Relaxed structures from a DFT study of Al on Ge's site next to interstitial H in GeO2 (P42/mnm)

They can include metastable forms and reference structures, such as a clean host or a free molecule. Learned potentials proposed many of the starting structures, and made any amorphous part.

A periodic cell (AlGe47HO96), relaxed in HSE06:
145
Lattice="0 8.8155 8.5845 8.8155 0 -8.5845 0 8.8155 -8.5845" pbc="T T T"
O 7.458 7.467 -14.311
O 7.964 5.259 -12.871
Ge 6.618 6.617 -12.875
O 5.256 7.961 -12.871
O 7.956 9.666 -12.874
O 7.464 11.875 -11.451
Ge 8.813 13.226 -11.453
O 7.468 7.465 -11.44
Ge 4.408 8.816 -11.442
O 5.759 10.165 -11.445
O 7.975 5.249 -10.008
Ge 6.621 6.604 -10.014
O 5.262 7.961 -10.009
O 3.569 9.686 -10.007
O 7.966 9.672 -10.015
Ge 6.621 11.027 -10.021
O 5.263 12.367 -10.023
O 7.955 14.079 -10.017
O 7.455 3.058 -8.584
Ge 4.405 4.413 -8.584
O 5.763 5.755 -8.587
O 3.014 7.526 -8.585
O 7.469 7.465 -8.587
Ge 4.47 8.832 -8.567
H 2.057 9.27 -8.554
O 1.439 10.027 -8.582
O 5.783 10.171 -8.585
O 7.467 11.878 -8.584
Ge 8.81 13.221 -8.586
O 5.742 14.555 -8.583
O 7.955 0.856 -7.164
Ge 6.601 2.21 -7.154
O 5.254 3.558 -7.155
O 3.556 5.277 -7.16
O 7.96 5.266 -7.151
Ge 2.195 6.61 -7.151
Ge 6.621 6.605 -7.154
O 0.823 7.952 -7.167
O 3.577 9.673 -7.164
O 7.966 9.673 -7.152
O 5.26 12.364 -7.151
O 7.957 14.076 -7.153
O 5.277 7.946 -7.15
Ge 6.616 11.03 -7.146
Al 2.245 11.081 -7.1
Ge 6.579 15.399 -7.132
O 5.753 1.348 -5.726
O 3.054 3.062 -5.729
O 7.459 3.051 -5.726
Ge 4.408 4.415 -5.725
O 1.348 5.754 -5.723
O 5.763 5.758 -5.724
O 3.042 7.471 -5.729
O 7.472 7.47 -5.723
Ge 0.032 8.849 -5.717
Ge 4.397 8.826 -5.734
O 1.359 10.163 -5.721
O 5.768 10.165 -5.72
O 3.071 11.892 -5.689
O 7.469 11.875 -5.717
Ge 4.387 13.201 -5.71
Ge 8.813 13.224 -5.72
O 5.748 14.561 -5.707
O 3.554 0.857 -4.291
Ge 6.61 2.2 -4.295
O 5.263 3.556 -4.299
O 3.557 5.27 -4.299
O 7.963 5.263 -4.299
Ge 2.199 6.612 -4.291
Ge 6.62 6.62 -4.299
O 0.847 7.951 -4.288
O 5.258 7.96 -4.3
O 3.559 9.667 -4.29
O 7.971 9.675 -4.285
Ge 2.201 11.016 -4.308
Ge 6.609 11.02 -4.287
O 0.848 12.37 -4.291
O 5.272 12.375 -4.278
O 3.561 14.095 -4.278
Ge 2.205 15.428 -4.291
O 3.072 3.078 -2.892
Ge 0 4.4 -2.857
Ge 4.42 4.419 -2.87
O 1.353 5.744 -2.858
O 5.757 5.755 -2.875
O 3.053 7.463 -2.863
O 7.456 7.467 -2.855
Ge 0.004 8.818 -2.86
Ge 4.406 8.813 -2.867
O 1.351 10.166 -2.861
O 5.761 10.162 -2.856
O 3.054 11.877 -2.859
O 7.468 11.868 -2.853
Ge 4.404 13.227 -2.86
O 1.348 14.577 -2.86
O 5.764 14.575 -2.855
O 3.044 16.296 -2.851
Ge 2.266 2.274 -1.459
O 0.852 3.518 -1.415
O 3.557 5.263 -1.44
Ge 2.204 6.609 -1.431
Ge 6.582 6.586 -1.44
O 0.855 7.96 -1.43
O 5.253 7.953 -1.433
O 3.554 9.668 -1.433
O 7.959 9.674 -1.418
Ge 2.204 11.022 -1.438
Ge 6.597 11.028 -1.427
O 0.849 12.375 -1.433
O 5.254 12.373 -1.428
O 3.556 14.093 -1.424
Ge 2.197 15.424 -1.431
O 0.82 16.765 -1.417
O 3.05 3.061 -0.007
Ge 0.01 4.401 0.019
Ge 4.387 4.386 0
O 1.355 5.754 -0.001
O 7.412 7.434 0.003
O 3.055 7.463 0
Ge 8.679 8.737 0.004
Ge 0.004 8.816 0.001
Ge 4.398 8.811 -0.001
O 1.352 10.169 -0.003
O 5.754 10.16 0.001
O 3.055 11.879 -0.003
O 1.35 14.574 0.001
O 0.843 3.537 1.421
O 3.554 5.259 1.435
Ge 2.207 6.604 1.433
O 0.856 7.961 1.431
O 5.251 7.954 1.432
O 3.552 9.67 1.43
Ge 2.205 11.023 1.424
O 0.852 12.372 1.431
Ge 0.01 4.391 2.85
O 1.352 5.757 2.863
O 3.054 7.468 2.864
Ge 0.001 8.815 2.862
Ge 4.405 8.814 2.863
O 1.351 10.165 2.857
O 0.856 7.967 4.298
Ge 2.2 11.014 4.28
O 0.853 12.364 4.295
Ge 0.006 8.822 5.727
O 1.372 10.173 5.739

A periodic cell (AlGe47HO96), relaxed in DD-r2SCAN (24.9% exact exchange):
145
Lattice="0 8.7384 8.5328 8.7384 0 -8.5328 0 8.7384 -8.5328" pbc="T T T"
O 7.397 7.406 -14.224
O 7.892 5.217 -12.793
Ge 6.56 6.56 -12.796
O 5.213 7.89 -12.793
O 7.883 9.585 -12.795
O 7.406 7.403 -11.37
Ge 4.37 8.74 -11.372
O 5.706 10.075 -11.375
O 7.402 11.775 -11.381
Ge 8.737 13.112 -11.383
Ge 6.564 6.548 -9.953
O 7.894 9.591 -9.954
Ge 6.564 10.932 -9.96
O 5.22 12.258 -9.962
O 7.884 13.96 -9.956
O 7.903 5.208 -9.947
O 5.219 7.889 -9.948
O 3.535 9.604 -9.946
O 7.392 3.035 -8.532
Ge 4.367 4.376 -8.532
O 5.71 5.703 -8.534
O 7.407 7.404 -8.534
O 2.995 7.46 -8.533
Ge 4.43 8.753 -8.515
H 2.037 9.19 -8.496
O 1.419 9.94 -8.532
O 5.73 10.08 -8.533
O 7.405 11.778 -8.532
Ge 8.735 13.107 -8.533
O 5.69 14.427 -8.531
O 7.884 0.852 -7.12
Ge 6.544 2.192 -7.11
O 5.211 3.525 -7.111
O 3.522 5.234 -7.115
O 7.888 5.224 -7.107
Ge 6.564 6.548 -7.11
Ge 2.177 6.553 -7.107
O 0.82 7.881 -7.124
O 5.233 7.876 -7.106
O 3.543 9.59 -7.121
O 7.895 9.592 -7.109
Ge 6.559 10.934 -7.103
Al 2.227 10.986 -7.055
O 5.218 12.256 -7.107
O 7.885 13.957 -7.109
Ge 6.523 15.266 -7.09
O 5.701 1.335 -5.69
O 3.031 3.04 -5.693
O 7.397 3.029 -5.69
Ge 4.37 4.377 -5.689
O 1.334 5.702 -5.687
O 5.71 5.706 -5.689
O 3.019 7.409 -5.693
O 7.409 7.409 -5.688
Ge 0.029 8.769 -5.682
Ge 4.359 8.75 -5.698
O 1.343 10.071 -5.684
O 5.715 10.075 -5.685
O 3.048 11.793 -5.651
O 7.407 11.775 -5.682
Ge 4.352 13.09 -5.675
Ge 8.737 13.11 -5.685
O 5.697 14.434 -5.673
O 3.521 0.853 -4.264
Ge 6.553 2.182 -4.268
O 0.848 3.516 -4.263
O 5.22 3.523 -4.272
O 3.524 5.228 -4.273
O 7.891 5.221 -4.272
Ge 2.181 6.555 -4.265
Ge 6.562 6.563 -4.273
O 0.842 7.88 -4.261
O 5.215 7.889 -4.273
O 3.526 9.587 -4.263
O 7.899 9.594 -4.258
Ge 2.183 10.921 -4.281
Ge 6.552 10.925 -4.261
O 0.844 12.26 -4.264
O 5.23 12.266 -4.251
O 3.529 13.976 -4.251
O 3.047 3.055 -2.874
Ge 4.382 4.382 -2.852
O 5.705 5.704 -2.856
Ge 0 4.363 -2.839
O 1.339 5.693 -2.84
O 3.029 7.402 -2.845
O 7.395 7.407 -2.838
Ge 0.004 8.742 -2.842
Ge 4.368 8.737 -2.849
O 1.337 10.075 -2.843
O 5.709 10.072 -2.839
O 3.031 11.777 -2.841
O 7.406 11.768 -2.836
Ge 4.366 13.112 -2.842
O 1.334 14.448 -2.842
O 5.712 14.446 -2.837
O 3.02 16.157 -2.833
Ge 2.246 2.254 -1.45
O 0.847 3.486 -1.406
O 3.524 5.221 -1.43
Ge 6.526 6.53 -1.431
Ge 2.185 6.552 -1.421
O 0.851 7.889 -1.42
O 5.21 7.882 -1.424
O 3.521 9.587 -1.423
O 7.888 9.593 -1.409
Ge 2.185 10.927 -1.429
Ge 6.541 10.933 -1.418
O 0.845 12.265 -1.424
O 5.212 12.264 -1.419
O 3.523 13.973 -1.415
Ge 2.179 15.29 -1.422
O 0.817 16.617 -1.407
O 3.028 3.039 -0.008
Ge 0.01 4.364 0.019
Ge 4.35 4.35 0.001
O 1.341 5.702 0
O 3.031 7.401 0.001
O 7.351 7.373 0.003
Ge 0.004 8.74 0.001
Ge 4.36 8.735 -0.001
Ge 8.606 8.666 0.004
O 1.338 10.079 -0.002
O 5.702 10.07 0.001
O 3.032 11.779 -0.002
O 1.336 14.445 0.002
O 0.837 3.506 1.413
O 3.522 5.218 1.427
Ge 2.188 6.548 1.425
O 0.852 7.89 1.423
O 5.209 7.883 1.424
O 3.519 9.59 1.422
Ge 2.186 10.928 1.417
O 0.848 12.262 1.423
Ge 0.01 4.354 2.834
O 1.339 5.705 2.847
O 3.03 7.407 2.848
Ge 0.002 8.74 2.845
Ge 4.367 8.738 2.846
O 1.337 10.075 2.841
Ge 2.186 6.556 4.268
O 0.851 7.896 4.273
Ge 2.182 10.919 4.255
Ge 0.006 8.746 5.693
O 1.357 10.082 5.704

A periodic cell (AlGe47HO96), relaxed in r2SCAN:
145
Lattice="0 8.8232 8.6103 8.8232 0 -8.6103 0 8.8232 -8.6103" pbc="T T T"
O 7.467 7.477 -14.353
O 7.971 5.266 -12.909
Ge 6.624 6.624 -12.913
O 5.262 7.968 -12.909
O 7.962 9.677 -12.912
O 7.476 7.474 -11.474
Ge 4.412 8.825 -11.475
O 5.764 10.174 -11.479
O 7.472 11.889 -11.485
Ge 8.821 13.239 -11.487
Ge 6.628 11.038 -10.05
O 5.269 12.378 -10.053
O 7.982 5.256 -10.037
Ge 6.628 6.611 -10.043
O 5.268 7.967 -10.038
O 3.573 9.698 -10.036
O 7.972 9.683 -10.044
O 7.962 14.095 -10.047
O 7.463 3.063 -8.609
Ge 4.41 4.419 -8.61
O 5.768 5.76 -8.612
O 3.018 7.536 -8.61
O 7.477 7.474 -8.612
Ge 4.475 8.84 -8.591
H 2.057 9.275 -8.582
O 1.439 10.037 -8.604
O 5.788 10.18 -8.61
O 7.475 11.891 -8.609
Ge 8.819 13.234 -8.611
O 5.746 14.568 -8.608
O 7.961 0.86 -7.184
Ge 6.607 2.213 -7.174
O 5.26 3.561 -7.176
O 3.559 5.285 -7.18
O 7.967 5.273 -7.172
Ge 2.197 6.617 -7.171
Ge 6.628 6.612 -7.174
O 0.824 7.958 -7.188
O 5.283 7.953 -7.17
O 3.579 9.686 -7.185
O 7.973 9.684 -7.173
Ge 6.623 11.041 -7.167
O 5.266 12.375 -7.171
O 7.963 14.092 -7.174
Ge 6.585 15.414 -7.153
Al 2.248 11.09 -7.121
Ge 4.402 8.835 -5.751
O 5.758 1.349 -5.742
O 3.059 3.068 -5.745
O 7.468 3.057 -5.743
Ge 4.413 4.421 -5.741
O 1.349 5.759 -5.739
O 5.767 5.763 -5.74
O 3.046 7.481 -5.745
O 7.48 7.479 -5.74
Ge 0.032 8.857 -5.733
O 1.361 10.172 -5.74
O 5.773 10.174 -5.736
O 3.074 11.904 -5.708
O 7.477 11.889 -5.733
Ge 4.391 13.214 -5.727
Ge 8.822 13.237 -5.737
O 5.753 14.574 -5.724
O 3.557 0.861 -4.303
Ge 6.616 2.204 -4.307
O 0.855 3.551 -4.301
O 5.269 3.559 -4.311
O 3.56 5.278 -4.312
O 7.97 5.27 -4.312
Ge 2.202 6.619 -4.303
Ge 6.627 6.627 -4.312
O 0.849 7.958 -4.299
O 5.264 7.966 -4.313
O 3.562 9.679 -4.303
O 7.978 9.687 -4.297
Ge 2.204 11.027 -4.321
Ge 6.615 11.031 -4.299
O 0.85 12.38 -4.304
O 5.278 12.386 -4.29
O 3.564 14.11 -4.29
Ge 2.207 15.442 -4.303
O 3.076 3.084 -2.9
Ge 0 4.405 -2.864
Ge 4.425 4.424 -2.878
O 1.354 5.749 -2.865
O 5.762 5.76 -2.883
O 3.057 7.472 -2.871
O 7.465 7.477 -2.863
Ge 0.004 8.827 -2.868
Ge 4.411 8.822 -2.875
O 1.352 10.175 -2.87
O 5.766 10.171 -2.864
O 3.058 11.89 -2.867
O 7.476 11.881 -2.861
Ge 4.408 13.24 -2.868
O 1.349 14.59 -2.868
O 5.769 14.587 -2.863
O 3.047 16.313 -2.859
Ge 2.27 2.278 -1.463
O 0.854 3.52 -1.418
O 3.56 5.27 -1.443
Ge 2.206 6.616 -1.434
Ge 6.588 6.593 -1.444
O 0.858 7.967 -1.433
O 5.26 7.96 -1.437
O 3.557 9.679 -1.436
O 7.966 9.686 -1.422
Ge 2.206 11.033 -1.442
Ge 6.604 11.039 -1.431
O 0.852 12.386 -1.437
O 5.26 12.384 -1.432
O 3.559 14.109 -1.427
Ge 2.2 15.439 -1.435
O 0.822 16.779 -1.42
O 3.053 3.066 -0.004
Ge 0.011 4.405 0.02
Ge 4.391 4.391 0
O 1.356 5.758 0
O 7.42 7.443 0.004
O 3.059 7.472 0.001
Ge 8.687 8.749 0.005
Ge 0.005 8.825 0.002
Ge 4.402 8.82 -0.001
O 1.353 10.178 -0.002
O 5.758 10.169 0.001
O 3.06 11.893 -0.003
O 1.351 14.587 0.002
O 0.847 3.537 1.425
O 3.557 5.267 1.44
Ge 2.209 6.611 1.438
O 0.859 7.968 1.436
O 5.257 7.961 1.437
O 3.555 9.681 1.435
Ge 2.207 11.034 1.429
O 0.854 12.383 1.436
Ge 0.011 4.396 2.859
O 1.353 5.761 2.872
O 3.058 7.478 2.874
Ge 0.002 8.825 2.871
Ge 4.409 8.823 2.872
O 1.352 10.174 2.866
O 0.858 7.974 4.311
Ge 2.203 11.025 4.294
Ge 0.006 8.831 5.745
O 1.373 10.181 5.757
